Relaxed structures: In0.6875Ga0.3125As0.75P0.25/In0.375Al0.625As0.75P0.25 on InP(001)

Each layer is strained to the substrate's lattice, and an alloy is one quasirandom cell.

A superlattice of the two layers (Al13As37Ga6In29P11), relaxed in r2SCAN:
96
Lattice="8.3226 0 0 0 8.3226 0 0 0 34.6644" pbc="T T T"
In 4.194 0.023 0.739
In 8.3 0.02 0.818
In 4.173 4.14 0.786
Ga 8.312 4.146 0.823
P 6.333 4.147 2.152
As 1.997 4.156 2.241
As 2.122 0 2.308
P 6.213 0.004 2.261
In 6.233 2.112 3.676
In 6.238 6.201 3.678
In 2.113 2.1 3.832
In 2.106 6.218 3.826
As 8.279 2.063 5.251
As 8.288 6.255 5.277
As 4.229 2.177 5.357
As 4.214 6.139 5.361
In 4.24 0 6.837
In 8.248 0.014 6.823
In 8.293 4.144 6.776
Ga 4.212 4.153 6.805
As 2.174 4.078 8.185
As 2.065 0.087 8.293
As 6.166 4.168 8.29
P 6.263 8.308 8.389
Ga 6.239 2.055 9.608
Ga 2.082 2.115 9.65
In 2.034 6.21 9.697
Ga 6.279 6.259 9.654
As 4.181 2.063 10.957
As 8.295 2.177 10.99
As 4.276 6.269 11.034
P 8.194 6.152 11.066
Ga 8.218 4.197 12.423
In 4.239 4.148 12.5
In 8.256 8.302 12.469
In 4.222 0.024 12.574
As 1.952 4.179 13.784
P 6.359 4.162 13.902
As 2.049 8.317 13.998
P 6.272 0.002 14.055
In 6.291 2.129 15.429
In 2.036 2.163 15.429
In 2.052 6.168 15.457
In 6.277 6.195 15.452
As 4.16 2.209 16.936
As 0.003 2.189 17.036
As 4.154 6.129 16.989
As 0.012 6.143 17.062
In 4.103 0.029 18.388
Al 4.152 4.147 18.42
In 0.059 0.018 18.47
Al 0.008 4.152 18.468
As 2.095 4.066 19.813
As 6.228 4.157 19.764
As 6.218 8.322 19.886
P 2.106 0.091 19.959
Al 2.091 2.06 21.277
In 2.096 6.247 21.31
In 6.226 2.102 21.383
In 6.223 6.215 21.377
As 0.135 2.073 22.765
As 4.02 2.074 22.802
As 0.02 6.251 22.888
As 4.137 6.25 22.933
Al 0.043 4.13 24.118
Al 0.074 0.033 24.173
Al 4.077 0.035 24.214
Al 4.112 4.128 24.159
As 6.254 0.108 25.435
As 6.253 4.048 25.389
P 2.057 0.002 25.549
As 2.062 4.162 25.512
Al 2.032 2.062 26.816
Al 2.032 6.263 26.828
Al 6.29 2.097 26.858
In 6.275 6.223 26.865
As 4.142 2.15 28.118
P 0.019 2.162 28.108
P 0.126 6.166 28.222
As 4.027 6.179 28.245
Al 0.056 4.13 29.476
In 0.077 0.039 29.556
Al 4.107 4.123 29.57
In 4.076 0.047 29.684
As 6.268 4.15 30.768
As 2.05 4.033 30.949
As 6.284 8.318 31.04
P 2.023 0.111 31.183
In 6.288 6.15 32.449
Al 2.037 2.091 32.484
In 6.288 2.156 32.462
In 2.036 6.212 32.45
As 4.073 2.104 33.841
As 4.167 6.222 33.922
As 0.09 2.191 33.997
As 8.32 6.132 34.072
